Computed properties of BiVF6 (Fm-3m)

BiVF6 was built from ScVF6 (Fm-3m; itself a constructed crystal) by replacing Sc by Lu, then replacing Lu by Bi.

How was it computed?
The geometry is from r2SCAN (VASP, 520 eV cutoff) under symmetry constraints. Values from PBEsol (GPAW) and the machine-learned potential PET-OMat-S follow a separate relaxation.

Computing times, on virtual CPUs of a shared Intel Xeon server
Method | k-points | One run
r2SCAN (VASP) | 8×8×8 | not given
r2SCAN (GPAW) | 8×8×8 | 2.4 min on 8 CPUs
PBEsol (GPAW) | 8×8×8 | 81 s on 4 CPUs
TPSS (VASP) | 8×8×8 | not given
r2SCAN+SOC (VASP) | 8×8×8 | not given
v2-sregTM (VASP) | 8×8×8 | not given
PET-OMat-S | n/a | under 1 s on 1 CPU
PBEsol+DMFT (w2dynamics) | 10×10×10 | not given
One run is the wall time to compute the 8-atom cell from scratch, at fixed geometry with those k-points, plus any analysis of its bands, orbitals and charges, which differs between methods. DMFT's k-points and times are for primitive cells, which can have fewer atoms, and one run covers its bands and all the iterations of its loop.

r2SCAN often misses the gap of magnetic compounds like this one. The density of states is a broadened average over interpolated bands, and can be 20% or more from the value at the Fermi level itself. Bulk BiVF6 was computed with parallel spins. At its relaxed geometry under PBEsol, one antiparallel start ends within 15 meV per magnetic atom, so the true order is left open. A review of the runs doubts the density of states, as the average over energy may be far from the value at the Fermi level itself, and can even change the other way.

What does the calculation predict?
Property | Method and value
Formation energy (eV/atom) | r2SCAN gives −2.851, PBEsol gives −2.552
Spin moment per atom (μB) | r2SCAN gives 0.25, PBEsol gives 0.25
Volume per atom (Å³) | r2SCAN gives 18.50, PBEsol gives 18.38, PET-OMat-S gives 19.25
Bulk modulus (GPa) | PET-OMat-S gives 81
Density of states at E_F (states/eV per atom) | r2SCAN gives 1.01, PBEsol gives 1.00

It has no band gap in r2SCAN, and the states at the Fermi level are mainly V d. The hybrid HSE06 in the program VASP has no result, as it failed a test of convergence. Dynamical mean-field theory (PBEsol+DMFT in w2dynamics; U = 5.8 eV and J = 0.64 eV on V d; a static U of 12 eV on F p) describes the paramagnet at 600 K. Such results depend on U and J, and a gap is typically 0.6 eV off. The paramagnet is an insulator, whose states are 92% V d just below the gap and 95% just above. It has a gap of about 3.5 eV and unscreened d moments of up to 2.0 μB.

What is known of its stability?
At 0 K, PET-OMat-S finds a vibration that is very soft or unstable.

Where are the atoms?
The crystal is cubic, Fm-3m (No. 225), with a = 8.396 Å. Its sites are F 24e (0, 0, 0.269); Bi 4a (0, 0, 0); V 4b (0, 0, 1/2).